Relaxed structures from a DFT study of the step GeH4(g) + Cl* → GeH3* + HCl(g) (at a surface Ge atom next to Si) on Cl-covered Si(001)-2×1

They can include metastable forms, forms that only their symmetry keeps from distorting, and reference structures, such as a clean host or a free molecule. Many lattices were held, and may come from another functional. Learned potentials proposed many of the starting structures, and made any amorphous part.

A slab (15 Cl, 2 Ge, 35 H and 111 Si atoms), relaxed in r2SCAN+rVV10 with the first 64 atoms held:
163
Lattice="15.3748 0 0 0 15.3748 0 0 0 22" pbc="T T F"
H 1.922 0.789 4.75
H 5.766 0.789 4.75
H 9.609 0.789 4.75
H 13.453 0.789 4.75
H 1.922 3.055 4.75
H 5.766 3.055 4.75
H 9.609 3.055 4.75
H 13.453 3.055 4.75
H 1.922 4.633 4.75
H 5.766 4.633 4.75
H 9.609 4.633 4.75
H 13.453 4.633 4.75
H 1.922 6.899 4.75
H 5.766 6.899 4.75
H 9.609 6.899 4.75
H 13.453 6.899 4.75
H 1.922 8.476 4.75
H 5.766 8.476 4.75
H 9.609 8.476 4.75
H 13.453 8.476 4.75
H 1.922 10.742 4.75
H 5.766 10.742 4.75
H 9.609 10.742 4.75
H 13.453 10.742 4.75
H 1.922 12.32 4.75
H 5.766 12.32 4.75
H 9.609 12.32 4.75
H 13.453 12.32 4.75
H 1.922 14.586 4.75
H 5.766 14.586 4.75
H 9.609 14.586 4.75
H 13.453 14.586 4.75
Si 1.922 1.922 5.718
Si 5.766 1.922 5.718
Si 9.609 1.922 5.718
Si 13.453 1.922 5.718
Si 1.922 5.766 5.718
Si 5.766 5.766 5.718
Si 9.609 5.766 5.718
Si 13.453 5.766 5.718
Si 1.922 9.609 5.718
Si 5.766 9.609 5.718
Si 9.609 9.609 5.718
Si 13.453 9.609 5.718
Si 1.922 13.453 5.718
Si 5.766 13.453 5.718
Si 9.609 13.453 5.718
Si 13.453 13.453 5.718
Si 0 1.922 7.077
Si 3.844 1.922 7.077
Si 7.687 1.922 7.077
Si 11.531 1.922 7.077
Si 0 5.766 7.077
Si 3.844 5.766 7.077
Si 7.687 5.766 7.077
Si 11.531 5.766 7.077
Si 0 9.609 7.077
Si 3.844 9.609 7.077
Si 7.687 9.609 7.077
Si 11.531 9.609 7.077
Si 0 13.453 7.077
Si 3.844 13.453 7.077
Si 7.687 13.453 7.077
Si 11.531 13.453 7.077
Si 3.873 0 8.431
Si 7.657 0 8.432
Si 11.563 0 8.431
Si 15.343 0 8.433
Si 3.877 3.845 8.435
Si 7.657 3.843 8.432
Si 11.56 3.844 8.432
Si 15.344 3.843 8.431
Si 3.876 7.687 8.435
Si 7.656 7.687 8.434
Si 11.557 7.687 8.435
Si 15.342 7.687 8.433
Si 3.877 11.53 8.434
Si 7.658 11.531 8.432
Si 11.563 11.532 8.431
Si 15.346 11.532 8.431
Si 1.922 -0.001 9.711
Si 9.612 0.001 9.707
Si 1.922 3.842 9.709
Si 9.607 3.847 9.712
Si 1.921 7.687 9.71
Si 9.605 7.687 9.717
Si 1.923 11.53 9.71
Si 9.611 11.532 9.708
Si 5.763 0 9.863
Si 13.452 0 9.867
Si 5.769 3.848 9.871
Si 13.453 3.841 9.862
Si 5.766 7.687 9.872
Si 13.45 7.687 9.866
Si 5.769 11.527 9.87
Si 13.454 11.534 9.862
Si 1.922 1.921 11.03
Si 9.611 1.922 11.026
Si 1.918 5.764 11.028
Si 9.596 5.764 11.038
Si 1.922 9.608 11.031
Si 9.604 9.614 11.031
Si 1.922 13.452 11.03
Si 9.613 13.454 11.026
Si 5.763 1.921 11.259
Si 13.451 1.922 11.262
Si 5.773 5.769 11.275
Si 13.449 5.76 11.256
Si 5.773 9.607 11.273
Si 13.451 9.614 11.256
Si 5.763 13.454 11.258
Si 13.451 13.452 11.263
Si 0.092 1.92 12.509
Si 3.75 1.921 12.511
Si 7.78 1.915 12.501
Si 11.436 1.923 12.512
Si 0.087 5.762 12.507
Si 3.748 5.762 12.506
Si 7.784 5.772 12.54
Si 11.435 5.757 12.501
Si 0.089 9.61 12.507
Si 3.751 9.608 12.512
Si 7.791 9.609 12.522
Si 11.437 9.616 12.503
Si 0.093 13.452 12.51
Si 3.75 13.451 12.512
Si 7.781 13.464 12.498
Si 11.437 13.452 12.513
Si 0.711 -0.001 13.722
Si 3.13 -0.001 13.722
Si 8.4 0.001 13.718
Si 10.818 0 13.721
Si 0.709 3.842 13.721
Si 3.128 3.843 13.721
Si 8.391 3.832 13.712
Si 10.81 3.843 13.723
Si 0.702 7.686 13.714
Si 3.116 7.682 13.709
Si 10.851 7.686 13.707
Si 0.709 11.53 13.721
Si 3.128 11.529 13.723
Si 8.389 11.545 13.705
Si 10.809 11.531 13.723
Ge 8.4 7.698 13.849
Cl 7.691 -0.001 15.649
Cl 7.663 3.807 15.642
Cl 11.672 7.673 15.603
Cl 7.651 11.564 15.632
Cl 0.005 -0.001 15.654
Cl 11.521 0.001 15.655
Cl 0.003 3.841 15.654
Cl 3.832 3.844 15.655
Cl 11.501 3.85 15.662
Cl 0.027 7.686 15.657
Cl 3.786 7.663 15.658
Cl 0 11.528 15.653
Cl 3.829 11.526 15.659
Cl 11.493 11.519 15.665
Cl 3.834 15.373 15.656
Ge 7.937 7.854 16.232
H 6.493 8.272 16.465
H 8.897 8.912 16.762
H 8.238 6.503 16.867

A slab (15 Cl, 2 Ge, 35 H and 111 Si atoms), relaxed in rev-vdW-DF2 with the first 64 atoms held:
163
Lattice="15.3748 0 0 0 15.3748 0 0 0 22" pbc="T T F"
H 1.922 0.789 4.75
H 5.766 0.789 4.75
H 9.609 0.789 4.75
H 13.453 0.789 4.75
H 1.922 3.055 4.75
H 5.766 3.055 4.75
H 9.609 3.055 4.75
H 13.453 3.055 4.75
H 1.922 4.633 4.75
H 5.766 4.633 4.75
H 9.609 4.633 4.75
H 13.453 4.633 4.75
H 1.922 6.899 4.75
H 5.766 6.899 4.75
H 9.609 6.899 4.75
H 13.453 6.899 4.75
H 1.922 8.476 4.75
H 5.766 8.476 4.75
H 9.609 8.476 4.75
H 13.453 8.476 4.75
H 1.922 10.742 4.75
H 5.766 10.742 4.75
H 9.609 10.742 4.75
H 13.453 10.742 4.75
H 1.922 12.32 4.75
H 5.766 12.32 4.75
H 9.609 12.32 4.75
H 13.453 12.32 4.75
H 1.922 14.586 4.75
H 5.766 14.586 4.75
H 9.609 14.586 4.75
H 13.453 14.586 4.75
Si 1.922 1.922 5.718
Si 5.766 1.922 5.718
Si 9.609 1.922 5.718
Si 13.453 1.922 5.718
Si 1.922 5.766 5.718
Si 5.766 5.766 5.718
Si 9.609 5.766 5.718
Si 13.453 5.766 5.718
Si 1.922 9.609 5.718
Si 5.766 9.609 5.718
Si 9.609 9.609 5.718
Si 13.453 9.609 5.718
Si 1.922 13.453 5.718
Si 5.766 13.453 5.718
Si 9.609 13.453 5.718
Si 13.453 13.453 5.718
Si 0 1.922 7.077
Si 3.844 1.922 7.077
Si 7.687 1.922 7.077
Si 11.531 1.922 7.077
Si 0 5.766 7.077
Si 3.844 5.766 7.077
Si 7.687 5.766 7.077
Si 11.531 5.766 7.077
Si 0 9.609 7.077
Si 3.844 9.609 7.077
Si 7.687 9.609 7.077
Si 11.531 9.609 7.077
Si 0 13.453 7.077
Si 3.844 13.453 7.077
Si 7.687 13.453 7.077
Si 11.531 13.453 7.077
Si 3.873 0 8.442
Si 7.657 0 8.443
Si 11.564 0 8.441
Si 15.344 0 8.444
Si 3.877 3.845 8.446
Si 7.657 3.843 8.444
Si 11.56 3.844 8.444
Si 15.345 3.843 8.442
Si 3.876 7.687 8.445
Si 7.657 7.687 8.445
Si 11.557 7.687 8.446
Si 15.342 7.688 8.444
Si 3.877 11.53 8.445
Si 7.658 11.532 8.443
Si 11.563 11.532 8.441
Si 15.346 11.532 8.442
Si 1.922 -0.001 9.733
Si 9.612 0.001 9.728
Si 1.922 3.842 9.731
Si 9.608 3.847 9.735
Si 1.921 7.687 9.732
Si 9.605 7.687 9.741
Si 1.923 11.53 9.732
Si 9.611 11.531 9.73
Si 5.763 0 9.881
Si 13.452 0 9.885
Si 5.77 3.848 9.89
Si 13.453 3.841 9.88
Si 5.767 7.687 9.89
Si 13.45 7.687 9.885
Si 5.769 11.528 9.888
Si 13.455 11.534 9.881
Si 1.922 1.921 11.065
Si 9.612 1.921 11.06
Si 1.918 5.764 11.062
Si 9.594 5.764 11.075
Si 1.921 9.609 11.065
Si 9.603 9.615 11.066
Si 1.922 13.452 11.065
Si 9.614 13.455 11.058
Si 5.763 1.921 11.286
Si 13.452 1.922 11.289
Si 5.775 5.769 11.302
Si 13.449 5.76 11.283
Si 5.775 9.607 11.299
Si 13.451 9.614 11.284
Si 5.763 13.454 11.285
Si 13.452 13.452 11.289
Si 7.777 1.914 12.541
Si 0.082 5.762 12.549
Si 3.753 5.762 12.547
Si 11.44 5.757 12.542
Si 0.084 9.611 12.549
Si 11.441 9.617 12.544
Si 7.777 13.465 12.537
Si 0.088 1.92 12.551
Si 3.755 1.921 12.553
Si 11.441 1.922 12.553
Si 7.78 5.774 12.586
Si 3.756 9.609 12.552
Si 7.786 9.606 12.566
Si 0.088 13.452 12.552
Si 3.755 13.452 12.554
Si 11.441 13.452 12.554
Si 0.708 -0.001 13.774
Si 3.134 -0.001 13.774
Si 8.397 0.001 13.769
Si 10.822 0 13.772
Si 0.706 3.842 13.773
Si 3.131 3.844 13.773
Si 8.388 3.83 13.763
Si 10.815 3.842 13.775
Si 0.699 7.686 13.765
Si 3.12 7.683 13.759
Si 10.855 7.686 13.756
Si 0.706 11.53 13.773
Si 3.132 11.529 13.775
Si 8.385 11.546 13.753
Si 10.813 11.532 13.774
Ge 8.392 7.698 13.919
Cl 3.849 -0.001 15.722
Cl 11.535 0 15.721
Cl 15.366 -0.001 15.721
Cl 3.844 3.846 15.722
Cl 7.65 3.795 15.708
Cl 11.52 3.847 15.727
Cl 15.363 3.842 15.719
Cl 0.019 7.686 15.724
Cl 3.798 7.666 15.724
Cl 11.697 7.673 15.663
Cl 3.844 11.525 15.725
Cl 11.512 11.523 15.729
Cl 15.36 11.528 15.718
Cl 7.632 11.571 15.693
Cl 7.677 15.372 15.715
Ge 7.924 7.851 16.32
H 6.467 8.273 16.539
H 8.222 6.482 16.947
H 8.894 8.915 16.85

A slab (15 Cl, 2 Ge, 35 H and 111 Si atoms), relaxed in PBEsol with the first 64 atoms held:
163
Lattice="15.3748 0 0 0 15.3748 0 0 0 22" pbc="T T F"
H 1.922 0.789 4.75
H 5.766 0.789 4.75
H 9.609 0.789 4.75
H 13.453 0.789 4.75
H 1.922 3.055 4.75
H 5.766 3.055 4.75
H 9.609 3.055 4.75
H 13.453 3.055 4.75
H 1.922 4.633 4.75
H 5.766 4.633 4.75
H 9.609 4.633 4.75
H 13.453 4.633 4.75
H 1.922 6.899 4.75
H 5.766 6.899 4.75
H 9.609 6.899 4.75
H 13.453 6.899 4.75
H 1.922 8.476 4.75
H 5.766 8.476 4.75
H 9.609 8.476 4.75
H 13.453 8.476 4.75
H 1.922 10.742 4.75
H 5.766 10.742 4.75
H 9.609 10.742 4.75
H 13.453 10.742 4.75
H 1.922 12.32 4.75
H 5.766 12.32 4.75
H 9.609 12.32 4.75
H 13.453 12.32 4.75
H 1.922 14.586 4.75
H 5.766 14.586 4.75
H 9.609 14.586 4.75
H 13.453 14.586 4.75
Si 1.922 1.922 5.718
Si 5.766 1.922 5.718
Si 9.609 1.922 5.718
Si 13.453 1.922 5.718
Si 1.922 5.766 5.718
Si 5.766 5.766 5.718
Si 9.609 5.766 5.718
Si 13.453 5.766 5.718
Si 1.922 9.609 5.718
Si 5.766 9.609 5.718
Si 9.609 9.609 5.718
Si 13.453 9.609 5.718
Si 1.922 13.453 5.718
Si 5.766 13.453 5.718
Si 9.609 13.453 5.718
Si 13.453 13.453 5.718
Si 0 1.922 7.077
Si 3.844 1.922 7.077
Si 7.687 1.922 7.077
Si 11.531 1.922 7.077
Si 0 5.766 7.077
Si 3.844 5.766 7.077
Si 7.687 5.766 7.077
Si 11.531 5.766 7.077
Si 0 9.609 7.077
Si 3.844 9.609 7.077
Si 7.687 9.609 7.077
Si 11.531 9.609 7.077
Si 0 13.453 7.077
Si 3.844 13.453 7.077
Si 7.687 13.453 7.077
Si 11.531 13.453 7.077
Si 3.874 0 8.431
Si 7.656 0 8.432
Si 11.564 0 8.431
Si 15.343 0 8.433
Si 3.878 3.845 8.435
Si 7.656 3.843 8.433
Si 11.561 3.843 8.432
Si 15.344 3.843 8.431
Si 3.877 7.687 8.435
Si 7.655 7.687 8.434
Si 11.558 7.687 8.434
Si 15.342 7.687 8.433
Si 3.878 11.53 8.434
Si 7.657 11.532 8.433
Si 11.564 11.532 8.43
Si 15.345 11.532 8.432
Si 1.922 -0.001 9.712
Si 9.611 0 9.709
Si 1.922 3.843 9.711
Si 9.608 3.846 9.713
Si 1.922 7.687 9.711
Si 9.606 7.686 9.718
Si 1.924 11.53 9.711
Si 9.611 11.532 9.709
Si 5.764 0 9.863
Si 13.452 0 9.865
Si 5.77 3.849 9.871
Si 13.453 3.841 9.861
Si 5.767 7.687 9.871
Si 13.45 7.687 9.864
Si 5.769 11.527 9.87
Si 13.454 11.533 9.861
Si 1.921 1.921 11.036
Si 9.611 1.921 11.032
Si 1.919 5.764 11.034
Si 9.596 5.763 11.043
Si 1.922 9.608 11.036
Si 9.605 9.614 11.034
Si 1.922 13.452 11.035
Si 9.612 13.454 11.032
Si 5.764 1.921 11.256
Si 13.452 1.922 11.257
Si 5.776 5.77 11.274
Si 13.449 5.762 11.251
Si 5.775 9.606 11.27
Si 13.45 9.613 11.252
Si 5.763 13.454 11.256
Si 13.452 13.453 11.258
Si 0.087 1.921 12.509
Si 3.754 1.921 12.512
Si 7.776 1.914 12.504
Si 11.441 1.922 12.511
Si 0.082 5.763 12.506
Si 3.753 5.764 12.509
Si 7.783 5.776 12.542
Si 11.439 5.759 12.502
Si 0.084 9.611 12.506
Si 3.756 9.609 12.512
Si 7.789 9.602 12.522
Si 11.441 9.614 12.503
Si 0.088 13.453 12.509
Si 3.754 13.452 12.512
Si 7.776 13.461 12.503
Si 11.442 13.452 12.512
Si 0.713 0 13.719
Si 3.127 -0.001 13.72
Si 8.404 0 13.717
Si 10.817 0 13.718
Si 0.71 3.843 13.717
Si 3.124 3.844 13.718
Si 8.396 3.833 13.711
Si 10.811 3.842 13.718
Si 0.702 7.687 13.711
Si 3.112 7.685 13.708
Si 10.839 7.686 13.707
Si 0.71 11.53 13.717
Si 3.125 11.529 13.719
Si 8.395 11.539 13.701
Si 10.809 11.531 13.717
Ge 8.397 7.697 13.856
Cl 11.633 7.674 15.62
Cl 7.688 11.536 15.646
Cl 0.024 -0.001 15.662
Cl 3.814 0 15.664
Cl 11.505 0 15.663
Cl 0.02 3.843 15.66
Cl 3.811 3.844 15.664
Cl 7.7 3.807 15.658
Cl 11.496 3.847 15.665
Cl 0.031 7.686 15.661
Cl 3.763 7.673 15.67
Cl 0.017 11.529 15.659
Cl 3.811 11.526 15.665
Cl 11.483 11.521 15.668
Cl 7.712 15.369 15.66
Ge 7.899 7.821 16.234
H 6.43 8.207 16.417
H 8.201 6.451 16.845
H 8.833 8.894 16.8
